Relaxed crystal structures

SrCo2Ge2 (I4/mmm), relaxed in r2SCAN:
{"group": "I4/mmm", "cell": {"a": 4.094, "c": 10.689}, "sites": [["Sr", "2a", 0, 0, 0], ["Co", "4d", 0, 0.5, 0.25], ["Ge", "4e", 0, 0, 0.3599]]}
